Relaxed structures: amorphous Si51Sr30Al19 oxynitride with 19% N

A learned potential made each cell by melting and quenching, and DFT then relaxed it at 0 K.

A cell of the glass, with its volume free (Al7N11O46Si20Sr12), relaxed in r2SCAN+rVV10:
96
Lattice="11.1854 0 0 0 11.1854 0 0 0 11.1854" pbc="T T T"
O 0.014 1.202 0.017
O 3.215 8.176 0.282
O 7.621 9.66 0.448
Al 4.678 11.111 0.551
O 8.598 1.266 0.737
O 6.079 7.541 0.704
O 10.768 4.831 1.018
Si 10.123 1.023 1.247
Al 7.484 0.015 1.392
O 5.939 0.789 1.389
Sr 5.132 5.363 1.473
O 10.219 10.578 1.619
Sr 1.71 0.204 1.825
Si 3.268 8.616 1.864
O 4.293 9.89 1.889
O 4.234 3.383 2.434
Sr 0.409 7.061 2.39
O 9.395 8.252 2.383
O 1.825 9 2.414
O 10.703 1.796 2.498
O 3.787 7.232 2.603
Si 9.339 9.816 2.83
Sr 6.58 8.468 2.864
Sr 9.819 3.861 2.953
N 7.864 10.603 3.09
Si 3.356 3.227 3.742
Sr 5.802 1.275 3.818
O 2.746 1.66 3.823
O 2.072 4.224 3.83
O 10.173 9.981 4.236
O 7.073 3.553 4.256
O 11.058 5.588 4.252
Al 3.899 7.009 4.366
N 5.512 6.053 4.562
O 1.5 10.732 4.593
O 4.346 3.297 5.036
Si 1.288 5.119 4.968
N 4.872 8.513 4.97
Si 2.546 0.705 5.149
Al 5.71 4.391 5.222
N 2.31 6.522 5.206
Si 0.228 9.971 5.249
O 7.591 7.907 5.271
O 3.971 0.015 5.433
O 9.352 3.546 5.54
Si 6.052 7.398 5.515
O 0.354 8.374 5.597
Si 7.744 3.056 5.696
O 7.597 1.477 5.774
Sr 9.604 6.697 5.94
Sr 8.25 10.467 5.968
Al 4.1 9.59 6.18
O 1.891 1.377 6.442
N 0.828 4.238 6.36
Si 1.66 7.606 6.366
O 10.871 10.761 6.548
Si 10.51 3.613 6.735
N 6.763 4.009 6.757
O 2.56 8.895 6.769
O 5.801 7.185 7.098
Al 0.455 0.938 7.345
O 10.448 2.205 7.521
O 0.96 6.746 7.545
O 9.88 4.819 7.659
O 4.782 9.89 7.755
Al 1.462 5.025 8.002
O 8.098 6.439 8.134
N 3.179 4.502 8.242
O 7.208 10.774 8.162
Si 6.401 3.97 8.451
Si 6.539 6.88 8.484
Si 6.036 9.888 8.779
O 1.205 0.58 8.885
Si 8.941 5.261 8.884
O 5.76 2.639 9.046
N 5.722 5.488 9.098
Sr 3.343 2.192 9.152
O 7.951 4.02 9.233
Si 3.977 5.558 9.184
O 3.274 7.116 9.2
Sr 8.165 1.397 9.344
N 6.711 8.323 9.304
Sr 2.874 9.662 9.396
O 0.624 4.52 9.528
O 9.904 10.862 9.475
Si 0.177 0.018 10.044
O 9.715 5.964 10.107
N 5.368 10.091 10.371
Si 2.567 6.874 10.727
O 0.841 9.909 10.714
Si 0.028 5.402 10.762
Sr 9.894 8.668 10.833
O 3.521 5.494 10.888
Si 6.387 8.785 10.927
N 0.948 6.805 11.035
O 3.233 0.632 11.137

A cell of the glass, with its volume free (Al8N12O48Si21Sr12), relaxed in r2SCAN+rVV10:
101
Lattice="11.0966 0 0 0 11.0966 0 0 0 11.0966" pbc="T T T"
Sr 1.058 8.562 0.049
O 3.311 10.61 0.084
O 5.024 4.139 0.59
Si 7.256 9.745 0.708
O 10.829 2.899 0.95
O 5.676 9.457 1.137
O 3.189 8.372 1.289
O 0.736 10.642 1.281
O 3.247 5.902 1.368
Sr 8.31 6.213 1.434
N 7.88 0.074 1.459
Al 4.011 9.873 1.506
O 7.702 3.452 1.702
Sr 5.689 1.845 1.827
Si 4.666 5.243 1.782
O 8.153 8.728 1.813
O 5.883 6.28 1.898
N 0.984 7.248 2.318
Si 2.66 7.162 2.317
Si 0.075 2.981 2.503
Si 8.524 10.159 2.697
Si 0.486 10.957 2.819
O 1.476 3.737 2.926
O 4.337 4.248 3.047
O 0.196 1.457 3.106
N 3.395 1.797 3.075
O 4.316 10.467 3.137
Si 8.14 3.442 3.248
O 10.09 10.311 3.242
O 9.806 3.466 3.349
Si 2.981 3.344 3.511
Sr 5.807 8.213 3.499
O 3.53 7.247 3.675
N 9.659 6.82 3.826
Si 0.258 7.061 3.816
Si 3.262 0.386 3.947
O 7.651 4.93 3.86
N 1.735 10.634 3.994
O 7.692 9.991 4.062
O 7.395 2.34 4.172
Si 8.611 5.945 4.747
O 0.938 5.904 4.791
O 0.599 8.379 4.842
O 3.09 3.706 5.132
Sr 9.993 1.468 5.29
Si 1.217 9.797 5.437
O 3.837 0.606 5.494
O 7.546 6.969 5.471
Sr 6.385 0.017 5.676
Sr 9.345 8.917 5.708
Sr 5.746 3.923 5.796
O 9.268 4.863 5.838
O 0.265 3.403 5.936
O 5.722 8.771 5.917
Sr 2.971 6.944 6.025
Al 11.078 5.221 6.061
N 0.089 10.589 6.325
Al 1.907 3.505 6.386
O 5.252 6.164 6.431
Si 6.281 7.403 6.528
O 2.482 9.355 6.456
O 8.475 10.983 6.828
O 10.496 6.7 7.016
Al 3.825 1.134 7.157
O 8.672 2.368 7.235
O 1.555 5.059 7.343
Al 9.021 4.02 7.421
O 5.44 1.838 7.46
O 2.743 2.516 7.56
O 7.518 4.803 7.854
Si 8.851 0.908 8.051
N 7.001 7.571 8.083
Si 2.721 9.522 8.114
Al 10.905 10.364 8.114
N 3.685 10.917 8.428
O 10.36 4.386 8.47
Si 10.253 7.167 8.546
N 9.804 8.826 8.537
O 3.34 8.128 8.599
Si 0.723 5 8.811
Si 7.464 6.083 8.818
N 10.273 0.77 8.93
O 1.305 9.797 8.916
Al 6.215 1.696 9.044
O 7.661 0.835 9.132
O 4.435 4.257 9.104
Si 8.231 8.414 9.142
Al 3.007 3.293 9.168
O 0.494 6.552 9.357
N 8.875 6.703 9.547
O 1.585 4.067 9.765
O 6.698 3.141 9.943
Si 3.885 0.45 10.006
O 3.107 1.882 10.149
O 6.394 5.755 10.064
Si 5.622 4.303 10.186
Sr 5.03 7.943 10.231
N 7.341 9.157 10.278
O 5.397 0.866 10.375
Sr 0.864 1.265 10.659
Sr 8.739 1.966 11.078

A cell of the glass, with its volume free (Al8N10O49Si20Sr12), relaxed in r2SCAN+rVV10:
99
Lattice="11.1406 0 0 0 11.1406 0 0 0 11.1406" pbc="T T T"
O 1.048 1.036 0.118
Al 8.17 1.456 0.068
Si 3.023 6.421 0.075
N 2.621 9.899 0.333
O 8.171 3.189 0.362
O 5.12 0.064 0.482
Sr 6.786 5.632 0.676
Si 1.179 10.651 0.776
Al 4.513 1.533 1.182
O 9.332 5.22 1.318
N 7.681 7.798 1.421
Sr 1.496 3.277 1.532
O 3.465 6.328 1.632
Sr 4.622 8.837 1.574
O 7.882 0.899 1.698
Si 9.06 3.673 1.675
O 5.706 2.368 2.124
O 3.134 1.594 2.211
O 10.344 2.837 2.192
N 0.91 10.767 2.431
O 9.471 9.426 2.621
Si 7.819 8.768 2.735
Si 7.103 1.821 2.774
O 0.97 5.666 2.898
O 6.568 9.813 2.877
Sr 9.999 6.798 3.017
Al 2.478 0.331 3.148
N 8.075 3.253 3.155
Al 2.623 6.385 3.168
Si 10.617 10.424 3.312
O 3.937 10.474 3.551
O 9.896 0.604 3.769
O 5.933 4.947 3.872
N 3.321 7.886 3.908
Al 9.973 2.337 3.976
Al 5.745 10.643 4.132
N 6.631 1.105 4.294
Si 7.384 4.406 4.345
O 2.903 4.942 4.252
O 7.89 8.125 4.255
Sr 4.418 3.036 4.421
Al 1.113 4.723 4.449
N 0.485 3.008 4.569
O 0.142 9.595 4.59
O 2.539 1.166 4.656
N 8.543 5.529 4.748
Si 3.586 9.267 4.764
Si 8.091 6.984 5.442
O 5.157 9.503 5.386
Si 1.38 1.923 5.477
Sr 4.669 6.457 5.452
O 9.085 2.131 5.571
O 0.524 5.852 5.645
Si 7.5 1.774 5.663
O 6.866 3.36 5.674
Si 0.909 10.105 5.934
O 0.607 0.597 6.134
N 2.557 9.698 6.094
O 9.36 7.724 6.198
O 6.833 6.961 6.45
O 2.322 2.719 6.551
O 7.319 0.791 6.917
O 4.155 4.604 6.909
O 2.426 7.1 7.036
Si 1.087 6.235 7.082
O 11.102 9.505 7.128
Sr 6.631 9.594 7.357
Si 2.826 3.926 7.497
Si 10.083 8.274 7.515
Al 2.957 8.633 7.632
Sr 9.727 0.603 7.652
O 1.525 4.871 7.904
Sr 6.45 4.862 7.881
O 11.035 6.977 8.016
O 4.627 8.206 8.166
O 9.056 8.935 8.548
O 0.473 1.536 8.748
O 3.277 3.132 8.826
O 4.976 11.119 8.834
O 2.029 9.255 8.951
Sr 2.729 0.652 9.213
O 6.637 6.764 9.401
Si 5.426 7.778 9.537
O 5.471 4.272 10.014
O 7.271 0.34 10.177
Si 11.127 1.829 10.239
Si 3.999 3.726 10.164
Sr 10.964 5.59 10.216
O 6.043 9.186 10.191
Si 5.768 10.849 10.178
O 9.682 1.083 10.418
Si 1.689 8.84 10.505
O 0.074 3.364 10.687
O 2.93 4.856 10.728
O 4.38 7.201 10.654
N 1.615 7.188 10.795
Sr 8.758 9.407 10.938
O 0.191 9.598 10.997
O 3.788 2.428 11.061

A cell of the glass, with its volume free (Al8N12O48Si21Sr12), relaxed in r2SCAN+rVV10:
101
Lattice="11.2227 0 0 0 11.2227 0 0 0 11.2227" pbc="T T T"
O 8.712 11.061 0.015
O 6.629 4.418 0.055
O 11.002 6.87 0.145
O 3.934 9.32 0.119
Si 10.892 5.256 0.517
Si 3.682 10.916 0.506
N 2.055 0.028 0.596
O 9.262 4.942 0.767
O 6.366 8.644 0.792
O 2.646 4.147 1.041
Sr 1.399 8.746 1.042
Sr 5.164 5.917 1.088
O 9.006 7.996 1.2
O 6.721 0.987 1.307
Al 7.771 9.02 1.893
O 4.345 0.01 1.97
Sr 9.691 1.331 1.971
Si 2.104 5.089 2.248
N 0.372 5.208 2.198
O 2.879 6.559 2.306
Si 5.637 0.922 2.484
Sr 2.478 1.753 2.655
N 5 2.421 2.907
O 0.253 2.564 2.895
Sr 8.842 6.273 2.889
N 8.872 10.18 2.868
O 6.489 5.412 3
O 7.241 8.103 3.351
O 2.314 8.998 3.433
Si 11.196 4.023 3.471
O 2.573 4.287 3.572
O 6.205 11.212 3.727
Al 3.183 7.511 3.795
O 9.6 4.247 3.962
O 8.497 1.567 4.069
O 0.122 10.207 4.124
Al 7.917 11.172 4.131
O 4.805 7.868 4.227
Si 9.805 9.655 4.193
Si 5.268 2.971 4.416
Si 6.311 5.137 4.54
O 10.031 8.025 4.574
Si 1.673 9.997 4.617
O 2.364 0.247 4.662
Si 6.376 7.92 4.697
O 6.908 3.554 4.851
N 0.506 4.415 5.086
N 4.785 4.553 5.101
Al 2.259 4.792 5.247
O 2.552 6.622 5.259
O 6.85 6.431 5.369
Sr 4.558 10.329 5.405
O 8.976 10.411 5.396
O 4.795 1.851 5.509
Al 8.238 2.429 5.544
Si 10.116 4.381 5.632
O 6.511 9.004 5.855
O 9.542 5.89 6.054
Si 10.155 7.397 6.113
N 2.081 9.264 6.092
O 7.169 1.36 6.531
Si 2.05 7.645 6.526
N 9.482 3.198 6.569
O 2.92 4.015 6.719
O 0.461 7.228 6.668
Si 4.515 4.424 6.829
Sr 2.417 1.377 7.019
Si 5.631 1.647 6.953
O 9.382 8.266 7.181
N 4.74 0.432 7.634
O 5.364 3.186 7.574
Sr 7.901 10.164 7.589
O 4.956 5.725 7.668
O 2.743 7.338 7.949
Sr 7.787 6.323 8.13
Sr 0.286 9.431 8.228
O 9.797 11.139 8.785
O 1.545 0.273 8.964
Sr 10.056 2.702 8.96
Al 3.838 6.331 8.956
Al 5.38 0.052 9.259
O 8.53 4.487 9.424
O 6.729 1.16 9.519
O 5.928 9.637 9.52
O 8.77 7.587 9.814
N 3.264 4.889 9.851
Sr 4.962 3.029 10.131
O 4.932 7.254 10.12
O 2.206 2.388 10.336
Si 10.064 10.864 10.365
Si 1.469 0.881 10.47
O 4.423 0.588 10.613
Si 2.04 4.059 10.622
N 0.385 4.29 10.616
Si 5.382 8.704 10.725
N 10.769 9.367 10.687
O 11.041 0.968 10.815
Al 7.559 1.119 11.027
Si 8.18 4.162 10.951
Si 9.776 7.987 10.968
O 8.562 2.565 11.184

A cell of the glass, with its volume free (Al7N11O48Si21Sr12), relaxed in r2SCAN+rVV10:
99
Lattice="11.132 0 0 0 11.132 0 0 0 11.132" pbc="T T T"
N 8.345 1.686 0.168
O 10.459 3.304 0.156
O 10.505 5.927 0.341
Al 7.343 0.085 0.522
Si 8.841 3.281 0.47
Al 2.804 9.177 0.526
Si 0.235 4.604 0.695
O 8.698 10.165 1.084
O 6.228 7.627 1.343
Si 4.778 0.494 1.381
Sr 10.959 0.835 1.457
N 5.793 4.952 1.576
O 1.393 9.393 1.61
N 3.711 10.345 1.604
Sr 8.707 7.733 1.664
O 6.386 0.134 2.139
O 4.33 1.871 2.056
O 8.85 3.764 2.075
Sr 3.31 4.137 2.095
N 0.459 4.582 2.36
Si 5.96 6.393 2.404
Si 2.316 10.34 2.64
Sr 6.485 2.873 2.744
Sr 1.067 7.208 2.925
O 1.775 0.659 2.979
Si 10.184 4.026 3.101
O 4.532 6.658 3.159
O 10.484 2.454 3.507
O 7.206 6.415 3.496
O 10.223 8.322 3.455
O 8.098 1.295 3.726
Si 7.066 11.084 3.694
O 10.259 11.052 3.676
O 2.405 9.327 3.917
N 7.919 9.693 3.98
O 4.584 3.466 4.174
Si 9.585 9.602 4.176
Si 9.658 1.311 4.317
O 9.598 4.935 4.316
O 2.478 5.968 4.505
O 5.905 0.308 4.747
Si 3.939 6.628 4.696
Sr 3.371 1.394 4.815
Al 7.99 5.485 4.803
O 7.002 4.014 5.048
Si 5.387 4.08 5.405
Si 2.804 9.116 5.524
O 4.995 5.657 5.56
N 4.073 8.033 5.56
Sr 6.407 8.875 5.717
O 10.063 9.672 5.761
O 9.648 1.555 5.858
O 1.356 8.414 6.052
O 3.063 10.534 6.198
O 7.928 6.42 6.316
O 2.424 2.812 6.55
Sr 1.283 5.581 6.623
Sr 7.325 1.636 6.658
Si 11.056 8.824 6.693
O 5.193 3.362 6.836
O 10.318 7.379 6.868
Si 8.826 7.055 7.529
Sr 0.276 2.095 7.579
O 6.297 10.378 7.636
Al 3.599 3.224 7.772
Sr 5.009 6.334 7.944
O 7.981 8.436 7.908
O 0.066 9.541 8.136
O 3.396 8.041 8.304
Sr 3.911 10.555 8.429
O 9.257 1.734 8.51
O 0.528 4.252 8.614
N 3.19 4.831 8.562
O 1.658 0.477 8.765
O 9.218 6.186 8.798
Si 7.084 9.568 8.79
O 4.178 1.907 8.877
O 6.789 1.885 9.044
Si 0.827 10.399 9.303
Si 1.741 4.978 9.398
N 1.194 6.678 9.422
Si 8.239 1.277 9.594
Si 2.529 7.709 9.598
O 6.068 8.719 9.739
N 8.008 10.662 9.753
Si 5.404 1.942 9.931
Al 10.491 6.752 9.91
O 1.923 9.343 10.036
O 5.917 6.021 10.193
O 10.886 10.804 10.442
O 9.772 8.211 10.531
Al 9.429 9.857 10.642
O 5.384 3.393 10.671
O 7.843 4.351 10.901
Al 5.379 7.577 10.906
N 5.522 0.598 10.985
N 3.532 7.657 11.019
O 1.694 4.513 11.056
Si 6.238 4.718 11.106

A cell of the glass, with its volume free (Al8N12O49Si21Sr13), relaxed in r2SCAN+rVV10:
103
Lattice="11.2439 0 0 0 11.2439 0 0 0 11.2439" pbc="T T T"
Si 10.333 8.545 0.041
Al 10.792 3.244 0.232
Sr 7.307 3.425 0.294
O 9.066 9.61 0.435
N 2.887 2.421 0.55
Si 9.876 5.505 0.471
O 9.396 1.926 0.577
O 6.507 10.063 0.725
Sr 4.818 0.511 0.949
O 0.007 4.851 1.033
O 3.126 6.247 1.084
Sr 5.418 7.638 1.126
O 0.205 8.591 1.214
O 8.684 5.215 1.561
O 3.065 9.968 1.602
O 0.133 2.408 1.92
O 6.2 5.354 2.005
O 6.276 2.029 2.086
Si 9.839 1.835 2.161
Sr 4.077 4.455 2.371
O 7.618 7.548 2.375
Si 7.604 5.963 2.52
O 9.874 0.332 2.742
Sr 1.968 0.858 2.76
Al 0.321 8.142 2.893
Sr 7.97 9.84 2.871
Si 3.244 9.173 3.032
O 9.009 2.852 3.076
O 4.765 8.627 3.172
O 10.614 6.737 3.301
O 2.032 8.084 3.339
Sr 0.47 4.536 3.395
Si 5.911 1.984 3.657
N 4.184 2.129 3.721
O 10.904 9.358 3.947
O 8.171 5.531 4.055
O 3.082 10.271 4.234
Al 10.462 11.006 4.324
O 6.592 3.449 4.36
N 6.508 0.644 4.525
Al 8.521 3.707 4.528
Al 9.383 6.843 4.558
O 4.287 5.433 4.812
N 0.637 0.502 5.028
O 8.39 8.251 5.013
O 1.967 2.905 5.12
O 10.201 4.077 5.157
Si 3.548 2.327 5.251
Sr 5.157 9.754 5.301
N 8.914 10.848 5.301
Al 5.555 4.359 5.468
Si 7.759 0.788 5.63
O 8.44 2.308 5.75
Sr 1.478 9.204 5.709
Si 1.367 1.554 6.016
N 10.292 6.505 6.106
Si 8.837 9.378 6.089
O 4.614 3.073 6.209
O 3.01 1.09 6.274
Si 4.155 6.184 6.306
O 4.189 7.804 6.37
Si 10.112 4.9 6.591
O 10.295 9.103 6.811
N 5.777 5.539 6.895
N 8.486 4.442 7.043
O 2.873 5.642 7.111
O 7.607 9.452 7.209
N 7.464 0.915 7.365
Si 10.493 7.556 7.417
O 0.751 1.898 7.471
Si 8.227 2.647 7.459
N 0.055 4.532 7.797
Si 7.041 4.907 7.869
O 0.795 7.422 7.896
Sr 4.894 1.602 8.087
Al 1.469 5.765 8.158
Si 7.098 10.717 8.162
O 9.605 2.33 8.342
O 6.836 3.264 8.265
O 5.522 10.407 8.311
Si 11.178 2.968 8.439
O 9.231 7.38 8.365
Sr 5.569 7.801 8.445
O 3.044 2.561 9.305
O 7.171 5.771 9.255
O 7.858 10.695 9.64
O 1.971 5.731 9.836
Al 8.407 6.921 9.764
Sr 10.349 0.282 9.916
N 0.436 2.565 10.034
O 11.009 9.246 10.015
O 4.032 7.372 10.195
O 7.239 8.203 10.266
O 1.788 0.248 10.36
Si 1.951 1.851 10.42
O 5.357 2.242 10.516
Si 3.967 3.064 10.624
O 9.517 4.319 10.634
O 4.301 4.664 10.647
Si 3.27 6.013 10.738
Sr 2.069 9.082 10.753
Si 7.615 9.647 10.904
N 9.675 7.016 11.074
